Relaxed structures: In0.125Ga0.875P/AlP on AlAs0.125P0.875(110)

Each layer is strained to the substrate's lattice, and an alloy is one quasirandom cell.

A superlattice of the two layers (Al32Ga28In4P64), relaxed in r2SCAN:
128
Lattice="7.7626 0 0 0 10.978 0 0 0 30.9493" pbc="T T T"
In 0.001 0.007 0.963
P 1.94 4.113 0.951
P 5.822 4.114 0.989
Ga 0.001 5.482 0.986
Ga 3.879 5.478 0.979
P 2.034 9.524 0.985
P 5.728 9.533 0.97
Ga 3.88 10.975 0.994
P 3.88 1.371 2.928
Ga 1.957 2.771 2.894
Ga 5.805 2.764 2.94
P 3.887 6.848 2.912
P 7.754 6.872 2.903
Ga 1.956 8.207 2.936
Ga 5.805 8.206 2.907
P 0.002 1.453 3.006
P 1.949 4.22 4.736
Ga 3.896 5.51 4.835
Ga 7.743 5.514 4.835
P 5.821 9.564 4.833
Ga 3.898 10.942 4.842
Ga 7.744 10.948 4.834
P 5.806 4.137 4.862
P 1.939 9.596 4.86
P 7.666 1.36 6.709
P 3.973 1.275 6.8
In 1.96 2.763 6.769
Ga 5.801 2.755 6.783
P 3.88 6.827 6.786
P 0.001 6.852 6.796
Ga 1.957 8.202 6.784
Ga 5.806 8.196 6.778
P 5.822 4.108 8.742
P 2.035 9.513 8.745
P 1.94 4.19 8.829
Ga 3.898 5.501 8.76
Ga 7.746 5.506 8.755
P 5.735 9.489 8.75
Ga 3.901 10.938 8.759
In 7.753 10.954 8.781
P 3.883 1.371 10.677
Ga 1.961 2.778 10.711
Ga 5.806 2.768 10.705
P 3.896 6.845 10.705
P 7.751 6.875 10.68
Ga 1.96 8.201 10.7
Ga 5.808 8.2 10.698
P 0.005 1.459 10.807
P 5.815 4.129 12.637
P 1.949 4.21 12.563
Ga 3.899 5.512 12.633
Ga 7.746 5.511 12.606
P 1.94 9.607 12.611
P 5.824 9.584 12.601
Ga 3.898 10.951 12.596
Ga 7.748 10.959 12.643
Ga 1.94 8.237 14.545
P 3.975 1.283 14.552
P 7.667 1.283 14.592
In 1.94 2.738 14.584
Ga 5.822 2.735 14.554
P 0 6.866 14.552
P 3.882 6.875 14.566
Ga 5.823 8.233 14.551
P 5.82 4.124 16.482
Al 3.898 5.519 16.513
Al 7.745 5.518 16.506
P 1.941 9.605 16.487
P 5.822 9.57 16.514
Al 3.899 10.945 16.502
Al 7.745 10.941 16.525
P 1.941 4.214 16.621
P 0.001 1.381 18.423
P 3.881 1.377 18.414
Al 5.821 2.747 18.414
P 3.887 6.878 18.445
P 7.756 6.878 18.441
Al 1.941 8.236 18.422
Al 1.942 2.75 18.462
Al 5.821 8.233 18.452
P 5.822 4.122 20.346
P 1.94 9.617 20.349
Al 0.001 0.008 20.352
Al 3.88 0.009 20.352
P 1.941 4.123 20.382
Al 0 5.488 20.359
Al 3.881 5.488 20.359
P 5.822 9.626 20.364
P 0 1.385 22.274
P 3.881 1.382 22.283
Al 1.941 2.747 22.298
Al 5.821 2.749 22.278
P 3.882 6.871 22.28
P 7.762 6.87 22.283
Al 1.941 8.237 22.277
Al 5.821 8.238 22.283
Al -0.001 0 24.19
Al 3.882 0.002 24.21
P 1.941 4.129 24.215
P 5.821 4.127 24.205
Al 0 5.494 24.212
Al 3.882 5.495 24.207
P 1.94 9.615 24.204
P 5.822 9.615 24.208
P 0 1.377 26.106
P 3.881 1.375 26.142
Al 1.941 2.742 26.129
Al 5.822 2.743 26.129
P 0 6.874 26.14
P 3.881 6.882 26.125
Al 1.94 8.242 26.137
Al 5.823 8.241 26.136
Al 7.762 0.002 28.027
P 1.947 4.137 28.039
P 5.816 4.133 28.047
Al 3.882 5.491 28.036
Al 3.882 0 28.076
Al 7.762 5.493 28.066
P 1.94 9.61 28.075
P 5.822 9.61 28.07
P 7.762 1.468 29.866
P 3.881 1.379 30.006
Al 1.958 2.767 29.958
Al 5.804 2.773 29.981
P 3.882 6.826 29.976
P 7.761 6.86 30.002
Al 1.957 8.201 29.988
Al 5.804 8.203 29.981
